Relaxed structures: Fm-3m Cs2TeCl6(100) on P42/mnm SnO2(110)

2 cells of Cs2TeCl6(100) on 5 of SnO2(110), with [011] along [1-11]; the film is strained by +2.3% and −2.4% in the plane and +0.4% along its normal. The learned potential PET-MAD placed the film on the substrate, for up to three pairs of terminations. DFT then relaxed up to 6 Å on each side of the interface, with the rest of the substrate held and the rest of the film rigid, and the same atoms of each slab alone.

The interface (48 Cl, 16 Cs, 120 O, 60 Sn and 8 Te atoms), relaxed in r2SCAN+rVV10:
252
Lattice="3.2048 6.7203 0 -12.8193 6.7203 0 0 0 56" pbc="T T F"
O -0.001 0 6.633
O -9.616 6.721 6.633
O -6.411 6.721 6.633
O -3.206 6.721 6.633
O -0.001 6.721 6.633
O -1.602 2.111 7.806
O -8.013 4.6 7.803
O -4.808 4.6 7.803
O -1.603 4.6 7.803
O 1.602 4.6 7.803
Sn -11.217 6.716 7.798
Sn -8.012 6.716 7.798
Sn -4.808 6.716 7.798
Sn -1.603 6.716 7.798
Sn 1.602 6.716 7.798
O -11.217 8.831 7.806
O -8.012 8.831 7.806
O -4.807 8.831 7.806
O -1.602 8.831 7.806
O -8.013 11.32 7.803
Sn -3.206 3.356 8.069
Sn -0.001 3.356 8.069
Sn -9.616 10.076 8.069
Sn -6.411 10.076 8.069
Sn -3.206 10.076 8.069
O -9.613 6.716 9.246
O -6.408 6.716 9.246
O -3.203 6.716 9.246
O 0.001 6.716 9.246
O -9.613 13.437 9.246
O -3.205 3.359 10.062
O -0.001 3.359 10.062
O -9.615 10.08 10.062
O -6.41 10.08 10.062
O -3.205 10.08 10.062
O -1.602 1.313 11.339
O -8.012 5.403 11.34
O -4.807 5.403 11.34
O -1.603 5.403 11.34
O 1.602 5.403 11.34
Sn -9.615 6.718 11.292
Sn -6.41 6.718 11.292
Sn -3.205 6.718 11.292
Sn 0 6.718 11.292
Sn 3.205 6.718 11.292
O -11.217 8.033 11.339
O -8.012 8.033 11.339
O -4.807 8.033 11.339
O -1.602 8.033 11.339
O -8.012 12.123 11.34
Sn -4.808 3.358 11.382
Sn -1.603 3.358 11.382
Sn 1.602 3.358 11.382
Sn -8.012 10.078 11.382
Sn -4.808 10.078 11.382
O -6.41 3.36 12.638
O -3.205 3.36 12.638
O 0 3.36 12.638
O -9.614 10.08 12.638
O -6.41 10.08 12.638
O 0 0 13.386
O -9.614 6.72 13.386
O -6.41 6.72 13.386
O -3.205 6.72 13.386
O 0 6.72 13.386
O -1.602 2.054 14.692
Sn -6.41 3.36 14.692
Sn -3.205 3.36 14.692
Sn 0 3.36 14.692
O -8.012 4.666 14.692
O -4.807 4.666 14.692
O -1.602 4.666 14.692
O 1.602 4.666 14.692
Sn -11.217 6.72 14.692
Sn -8.012 6.72 14.692
Sn -4.807 6.72 14.692
Sn -1.602 6.72 14.692
Sn 1.602 6.72 14.692
O -11.217 8.774 14.692
O -8.012 8.774 14.692
O -4.807 8.774 14.692
O -1.602 8.774 14.692
Sn -9.614 10.08 14.692
Sn -6.41 10.08 14.692
O -8.012 11.386 14.692
O 0 0 15.998
O -9.614 6.72 15.998
O -6.41 6.72 15.998
O -3.205 6.72 15.998
O 0 6.72 15.998
O -6.41 3.36 16.746
O -3.205 3.36 16.746
O 0 3.36 16.746
O -9.614 10.08 16.746
O -6.41 10.08 16.746
Sn 0 0 18.052
O -1.602 1.306 18.052
Sn -4.807 3.36 18.052
Sn -1.602 3.36 18.052
Sn 1.602 3.36 18.052
O -8.012 5.414 18.052
O -4.807 5.414 18.052
O -1.602 5.414 18.052
O 1.602 5.414 18.052
Sn -9.614 6.72 18.052
Sn -6.41 6.72 18.052
Sn -3.205 6.72 18.052
Sn 0 6.72 18.052
O -11.217 8.026 18.052
O -8.012 8.026 18.052
O -4.807 8.026 18.052
O -1.602 8.026 18.052
Sn -8.012 10.08 18.052
Sn -4.807 10.08 18.052
O -8.012 12.135 18.052
O -6.41 3.36 19.359
O -3.205 3.36 19.359
O 0 3.36 19.359
O -9.614 10.08 19.359
O -6.41 10.08 19.359
O 0 0 20.107
O -9.614 6.72 20.107
O -6.41 6.72 20.107
O -3.205 6.72 20.107
O 0 6.72 20.107
Sn -11.216 6.716 21.34
Sn -1.606 6.725 21.347
O -1.603 2.043 21.399
Sn -6.412 3.363 21.442
Sn -3.202 3.366 21.442
Sn -0.004 3.361 21.443
O -8.014 4.676 21.402
O -4.804 4.676 21.412
O -1.597 4.677 21.4
O 1.597 4.678 21.408
Sn -7.994 6.718 21.411
Sn -4.827 6.724 21.406
Sn 1.6 6.721 21.36
O -11.224 8.768 21.414
O -8.021 8.763 21.409
O -4.808 8.767 21.403
O -1.596 8.769 21.405
Sn -9.617 10.078 21.44
O -8.024 11.393 21.394
Sn -6.414 10.079 21.456
O -0.003 0.009 22.677
O -9.653 6.712 22.663
O -3.181 6.711 22.67
O -0.001 6.721 22.683
O -6.407 6.722 22.767
O -3.176 3.348 23.485
O -0.019 3.36 23.491
O -9.633 10.119 23.484
O -6.432 10.101 23.489
O -3.203 10.068 23.475
Sn -9.629 6.682 24.635
Sn -3.208 6.741 24.645
Sn -0.008 6.733 24.664
Sn 3.194 6.717 24.652
Sn -4.812 3.383 24.847
O -8.049 5.449 24.81
O -8.092 7.986 24.784
O -4.771 8.003 24.84
O -1.605 1.253 24.949
Sn 1.599 3.364 24.863
O -4.769 5.476 24.879
O 1.587 5.477 24.919
Sn -6.426 6.746 24.873
O -1.598 7.982 24.912
Sn -8.025 10.057 24.935
Sn -4.816 10.088 24.933
O -8.047 12.181 24.946
Sn -1.604 3.368 24.961
O -1.599 5.48 24.954
O -11.227 7.956 24.955
O 0.034 3.335 26.106
O -6.382 3.4 26.089
O -3.24 3.369 26.097
O -9.654 10.064 26.112
O -6.425 10.073 26.104
Cl -6.579 6.842 27.297
Cs -11.082 8.911 28.488
Cs -4.812 4.205 28.55
Cl -1.586 3.007 28.69
Te -7.933 6.533 30.905
Cl -10.335 5.856 30.988
Cl -7.26 4.127 31.12
Cl -2.469 5.472 31.109
Cl -5.563 7.224 31.145
Cl -8.653 8.933 31.078
Cl -0.701 0.685 31.155
Cl -3.993 2.203 31.233
Te -1.593 3.07 31.162
Cl 0.817 3.973 31.222
Cl -8.009 6.527 33.294
Cs 0.006 6.455 33.606
Cs -6.38 9.876 33.63
Cs -4.72 4.742 33.715
Cs -11.262 8.224 33.705
Cl -3.217 8.168 33.723
Cl -9.556 11.526 33.719
Cl -1.594 3.1 33.772
Cl -0.786 0.521 36.268
Cl -3.981 2.259 36.268
Cl -7.196 3.881 36.268
Cl 0.817 3.991 36.265
Cl -10.391 5.619 36.268
Cl -2.38 5.725 36.266
Cl -5.592 7.351 36.265
Te -3.184 8.164 36.267
Cl -8.79 9.085 36.266
Te -9.594 11.524 36.267
Cl -3.185 8.162 38.818
Cl -9.595 11.522 38.818
Cl -1.582 3.124 38.927
Cs -4.788 4.805 38.853
Cl -7.991 6.485 38.927
Cs 0.019 6.485 38.889
Cs -11.198 8.166 38.853
Cs -6.39 9.845 38.889
Cl -0.778 0.685 41.476
Cl -3.99 2.311 41.475
Te -1.582 3.123 41.477
Cl 0.826 3.939 41.478
Cl -7.187 4.045 41.476
Cl -2.388 5.561 41.478
Cl -10.4 5.671 41.475
Te -7.991 6.484 41.477
Cl -5.584 7.299 41.478
Cl -8.798 8.921 41.478
Cl -1.586 3.117 44.036
Cl -7.995 6.477 44.036
Cs 0.023 6.482 44.021
Cs -6.387 9.842 44.021
Cs -4.787 4.801 44.153
Cs -11.196 8.162 44.153
Cl -3.181 8.162 44.203
Cl -9.591 11.522 44.203
Cl -0.766 0.505 46.682
Cl -3.959 2.211 46.688
Cl -7.176 3.865 46.682
Cl 0.797 4.017 46.679
Cl -10.369 5.571 46.688
Cl -2.397 5.726 46.666
Cl -5.612 7.377 46.679
Te -3.184 8.158 46.744
Cl -8.806 9.086 46.666
Te -9.593 11.518 46.744
Cs 0.012 6.47 49.012
Cs -6.397 9.83 49.012
Cl -3.19 8.147 49.345
Cl -9.6 11.507 49.345

The strained slab of Fm-3m Cs2TeCl6(100) alone (48 Cl, 16 Cs and 8 Te atoms), relaxed in r2SCAN+rVV10:
72
Lattice="3.2048 6.7203 0 -12.8193 6.7203 0 0 0 34.56" pbc="T T F"
Cl -1.634 3.115 6.815
Cl -8.043 6.476 6.815
Cs -4.841 4.794 7.164
Cs -11.249 8.157 7.164
Te -1.634 3.117 9.422
Te -8.04 6.483 9.421
Cl -0.848 0.686 9.485
Cl -4.059 2.336 9.478
Cl 0.792 3.896 9.478
Cl -7.256 4.051 9.489
Cl -2.419 5.547 9.483
Cl -10.466 5.703 9.482
Cl -5.613 7.26 9.474
Cl -8.824 8.913 9.479
Cl -1.633 3.117 11.955
Cl -8.038 6.487 11.955
Cs -0.031 6.481 11.999
Cs -6.439 9.846 12.001
Cs -4.836 4.806 12.127
Cs -11.244 8.163 12.127
Cl -3.235 8.165 12.124
Cl -9.644 11.525 12.124
Cl -0.835 0.523 14.677
Cl -4.031 2.261 14.676
Cl -7.245 3.884 14.677
Cl 0.768 3.994 14.673
Cl -10.44 5.622 14.676
Cl -2.43 5.727 14.674
Cl -5.642 7.354 14.673
Te -3.234 8.166 14.675
Cl -8.839 9.088 14.674
Te -9.643 11.526 14.675
Cl -3.235 8.165 17.226
Cl -9.644 11.525 17.226
Cl -1.631 3.127 17.335
Cs -4.838 4.808 17.261
Cl -8.041 6.487 17.335
Cs -0.03 6.488 17.298
Cs -11.248 8.168 17.261
Cs -6.44 9.848 17.298
Cl -0.827 0.687 19.884
Cl -4.04 2.314 19.884
Te -1.631 3.126 19.885
Cl 0.776 3.942 19.886
Cl -7.237 4.047 19.884
Cl -2.438 5.564 19.887
Cl -10.449 5.674 19.884
Te -8.041 6.486 19.885
Cl -5.633 7.302 19.886
Cl -8.848 8.924 19.887
Cl -1.635 3.119 22.444
Cl -8.045 6.479 22.444
Cs -0.027 6.485 22.43
Cs -6.436 9.845 22.43
Cs -4.836 4.804 22.561
Cs -11.246 8.164 22.561
Cl -3.23 8.165 22.612
Cl -9.64 11.525 22.612
Cl -0.816 0.508 25.091
Cl -4.009 2.213 25.097
Cl -7.226 3.868 25.091
Cl 0.748 4.02 25.087
Cl -10.419 5.574 25.097
Cl -2.446 5.729 25.074
Cl -5.662 7.38 25.087
Cl -8.856 9.089 25.074
Te -3.233 8.161 25.152
Te -9.643 11.521 25.152
Cs -0.037 6.472 27.42
Cs -6.447 9.832 27.42
Cl -3.24 8.149 27.753
Cl -9.649 11.509 27.753
